Relaxed structures: R-3m RbErO2(10-14) on I-42d CuGaS2(110)

3 cells of RbErO2(10-14) on 2 of CuGaS2(110), with [20-2-1] along [1-10]; the film is strained by +1.8% and −1.0% in the plane and +0.1% along its normal. The learned potential PET-MAD placed the film on the substrate, for up to three pairs of terminations. DFT then relaxed up to 6 Å on each side of the interface, with the rest of the substrate held and the rest of the film rigid, and the same atoms of each slab alone.

The interface (24 Cu, 24 Er, 24 Ga, 48 O, 24 Rb and 48 S atoms), relaxed in r2SCAN+rVV10:
192
Lattice="4.3727 6.0972 0 -8.5019 6.0972 0 0 0 56" pbc="T T F"
S -3.189 2.337 6.837
S -5.254 8.434 6.837
S -7.486 5.406 7.162
S -1.048 5.406 7.162
Cu -1.369 3.237 7.691
Ga -5.573 6.471 7.682
Ga 0.864 6.471 7.682
Cu -3.434 9.334 7.691
Cu -6.149 8.968 8.859
Cu 0.289 8.968 8.859
S -4.242 5.25 9.037
S 2.195 5.25 9.037
Ga -2.126 6.092 9.034
Ga 4.312 6.092 9.034
S 0.088 2.283 9.069
S -1.976 8.38 9.069
S -3.174 2.287 10.903
Ga -1.013 3.061 10.913
S -7.455 5.346 10.92
S -1.018 5.346 10.92
Cu -5.294 6.093 10.899
Cu 1.143 6.093 10.899
S -5.239 8.384 10.903
Ga -3.078 9.158 10.913
Cu 0 0 12.789
S 0.029 2.285 12.791
Ga -4.251 3.049 12.789
Ga 2.186 3.049 12.789
S -4.22 5.337 12.787
S 2.218 5.337 12.787
Cu -2.065 6.097 12.789
S -2.035 8.382 12.791
S -3.187 2.288 14.667
Cu -1.032 3.049 14.665
S -1.003 5.334 14.663
Ga -5.283 6.097 14.665
Ga 1.154 6.097 14.665
S -5.252 8.385 14.667
Cu -3.097 9.146 14.665
S -3.067 11.431 14.663
Ga 0 0 16.541
S 0.031 2.288 16.539
Cu -4.251 3.049 16.541
Cu 2.186 3.049 16.541
S -4.221 5.334 16.543
S 2.216 5.334 16.543
Ga -2.065 6.097 16.541
S -2.033 8.385 16.539
Ga -1.032 3.049 18.417
S -7.438 5.337 18.418
S -1.001 5.337 18.418
Cu -5.283 6.097 18.417
Cu 1.154 6.097 18.417
S -5.254 8.382 18.415
S 1.183 8.382 18.415
Ga -3.097 9.146 18.417
Cu 0 0 20.292
S 0.029 2.285 20.294
Ga -4.251 3.049 20.292
Ga 2.186 3.049 20.292
S -4.22 5.337 20.291
S 2.218 5.337 20.291
Cu -2.065 6.097 20.292
S -2.035 8.382 20.294
S -3.187 2.288 22.17
Cu -1.032 3.049 22.168
S -1.003 5.334 22.166
Ga -5.283 6.097 22.168
Ga 1.154 6.097 22.168
S -5.252 8.385 22.17
Cu -3.097 9.146 22.168
S -3.067 11.431 22.166
Ga 0.018 0.026 24.04
S 0.046 2.306 24.049
S 2.257 5.297 24.01
Ga -2.064 6.099 24.026
S -2.084 8.384 24.04
Cu 0.072 9.144 24.049
S -4.225 5.343 24.058
Cu -6.271 9.093 24.15
S -0.949 5.348 25.873
Cu 1.233 6.027 25.889
S 1.227 8.335 25.855
Ga -3.284 9.107 25.883
S -3.022 11.395 25.895
Ga -1.002 3.062 25.956
Cu -5.159 5.975 26.096
S -5.372 8.306 26.13
Ga -4.55 3.509 27.035
Cu 4.005 6.189 27.284
Cu -2.367 6.269 27.302
S -2.017 8.46 27.678
S 2.076 5.334 27.833
S -0.104 2.246 27.859
Ga 2.049 3.123 28.136
S -4.195 5.387 28.119
O -6.153 8.791 29.884
Rb -3.351 9.969 30.252
Rb -0.492 7.844 30.457
Er -0.055 2.782 30.849
O -0.528 4.9 30.763
Rb 2.283 5.914 30.78
O -3.354 6.97 30.788
Er -2.721 4.87 30.944
Er -5.521 6.73 30.869
O -2.193 2.595 31.107
O -5.037 4.613 31.132
O -7.822 6.696 31.108
O 0.076 2.741 33.023
O -5.611 6.822 33.031
O -2.792 4.75 33.1
Er -5.077 4.549 33.345
Rb -0.033 5.637 33.348
Er -7.88 6.616 33.32
Rb -2.823 7.686 33.317
Rb -5.618 9.712 33.268
Er -2.24 2.545 33.361
O 2.73 6.456 33.609
O -0.099 8.483 33.614
O -2.954 10.528 33.614
O -2.249 2.534 35.612
O -5.083 4.566 35.612
O -7.917 6.599 35.612
Rb 0.518 3.359 35.874
Rb -2.316 5.391 35.874
Er 2.702 6.409 35.874
Rb -5.149 7.424 35.874
Er -0.132 8.442 35.874
Er -2.966 10.474 35.874
O 0.446 6.217 36.136
O -2.388 8.249 36.136
O -5.222 10.282 36.136
O 2.648 6.37 38.146
O -0.186 8.403 38.146
O -3.02 10.435 38.146
Rb -1.791 3.13 38.408
Rb -4.625 5.163 38.408
Er 0.392 6.181 38.408
Rb -7.459 7.195 38.408
Er -2.442 8.213 38.408
Er -5.276 10.246 38.408
O 0.97 3.956 38.67
O -1.864 5.988 38.67
O -4.698 8.021 38.67
O 0.338 6.142 40.679
O -2.496 8.174 40.679
O -5.33 10.207 40.679
Er 0.917 3.92 40.942
Er -1.917 5.952 40.942
Rb 3.106 6.967 40.942
Er -4.751 7.985 40.942
Rb 0.272 8.999 40.942
Rb -2.562 11.031 40.942
O -1.34 3.727 41.203
O -4.174 5.76 41.203
O -7.008 7.792 41.203
O 0.863 3.881 43.213
O -1.971 5.913 43.213
O -4.805 7.946 43.213
Er -1.393 3.691 43.476
Er -4.227 5.724 43.476
Rb 0.796 6.738 43.476
Er -7.061 7.756 43.476
Rb -2.038 8.771 43.476
Rb -4.872 10.803 43.476
O -0.815 1.466 43.737
O -3.649 3.499 43.737
O -6.483 5.531 43.737
O -1.41 3.646 45.781
O -4.244 5.679 45.781
O -7.078 7.711 45.781
Er -0.83 1.466 46.076
Er -3.664 3.498 46.076
Rb 1.291 4.423 46.084
Er -6.498 5.531 46.076
Rb -1.543 6.455 46.084
Rb -4.377 8.487 46.084
O 1.231 7.332 46.296
O -1.603 9.364 46.296
O -4.437 11.396 46.296
O -0.908 1.357 48.352
O -3.742 3.39 48.352
O -6.576 5.422 48.352
Er 1.14 7.204 48.469
Er -1.694 9.236 48.469
Er -4.528 11.268 48.469
O 1.755 5.071 48.745
O -1.079 7.103 48.745
O -3.913 9.135 48.745
Rb -1.019 4.194 49.055
Rb -3.853 6.227 49.055
Rb -6.687 8.259 49.055

The strained slab of R-3m RbErO2(10-14) alone (24 Er, 48 O and 24 Rb atoms), relaxed in r2SCAN+rVV10:
96
Lattice="4.3727 6.0972 0 -8.5019 6.0972 0 0 0 32" pbc="T T F"
Rb 2.307 5.895 6.778
Rb -0.527 7.927 6.774
Rb -3.361 9.959 6.774
O -0.498 4.976 7.036
O -3.332 7.008 7.036
O -6.166 9.04 7.036
Er 0.133 2.863 7.311
Er -2.701 4.896 7.311
Er -5.536 6.928 7.311
O -2.174 2.639 7.41
O -5.008 4.672 7.41
O -7.842 6.704 7.41
O 0.043 2.739 9.435
O -2.791 4.771 9.435
O -5.625 6.804 9.435
Er -2.253 2.529 9.66
Er -5.087 4.561 9.66
Rb -0.002 5.665 9.661
Er -7.921 6.594 9.66
Rb -2.836 7.697 9.661
Rb -5.67 9.729 9.661
O 2.711 6.459 9.925
O -0.123 8.491 9.925
O -2.956 10.524 9.925
O -2.268 2.53 11.937
O -5.102 4.563 11.937
O -7.936 6.595 11.937
Rb 0.5 3.356 12.2
Rb -2.334 5.388 12.2
Er 2.683 6.406 12.199
Rb -5.168 7.42 12.2
Er -0.151 8.438 12.199
Er -2.985 10.471 12.199
O 0.427 6.213 12.461
O -2.407 8.246 12.461
O -5.241 10.278 12.461
O 2.629 6.367 14.471
O -0.205 8.399 14.471
O -3.038 10.432 14.471
Rb -1.81 3.127 14.733
Rb -4.644 5.159 14.733
Er 0.374 6.177 14.733
Rb -7.478 7.192 14.733
Er -2.46 8.21 14.733
Er -5.294 10.242 14.733
O 0.951 3.953 14.995
O -1.883 5.985 14.995
O -4.716 8.017 14.995
O 0.32 6.138 17.005
O -2.514 8.171 17.005
O -5.348 10.203 17.005
Er 0.898 3.917 17.267
Er -1.936 5.949 17.267
Rb 3.087 6.963 17.267
Er -4.77 7.981 17.267
Rb 0.253 8.996 17.267
Rb -2.581 11.028 17.267
O -1.358 3.724 17.529
O -4.192 5.756 17.529
O -7.026 7.789 17.529
O 0.844 3.877 19.539
O -1.99 5.91 19.539
O -4.824 7.942 19.539
Er -1.411 3.688 19.801
Er -4.245 5.72 19.801
Rb 0.778 6.735 19.801
Er -7.079 7.753 19.801
Rb -2.056 8.767 19.801
Rb -4.89 10.8 19.801
O -0.834 1.463 20.063
O -3.668 3.495 20.063
O -6.502 5.528 20.063
O -1.429 3.643 22.106
O -4.263 5.675 22.106
O -7.097 7.708 22.106
Er -0.849 1.463 22.401
Er -3.682 3.495 22.401
Rb 1.273 4.419 22.409
Er -6.516 5.527 22.401
Rb -1.561 6.452 22.409
Rb -4.395 8.484 22.409
O 1.213 7.328 22.622
O -1.621 9.361 22.622
O -4.455 11.393 22.622
O -0.926 1.354 24.677
O -3.76 3.386 24.677
O -6.594 5.419 24.677
Er 1.121 7.2 24.794
Er -1.713 9.233 24.794
Er -4.546 11.265 24.794
O 1.736 5.067 25.07
O -1.098 7.099 25.07
O -3.932 9.132 25.07
Rb -1.037 4.191 25.381
Rb -3.871 6.223 25.381
Rb -6.705 8.256 25.381
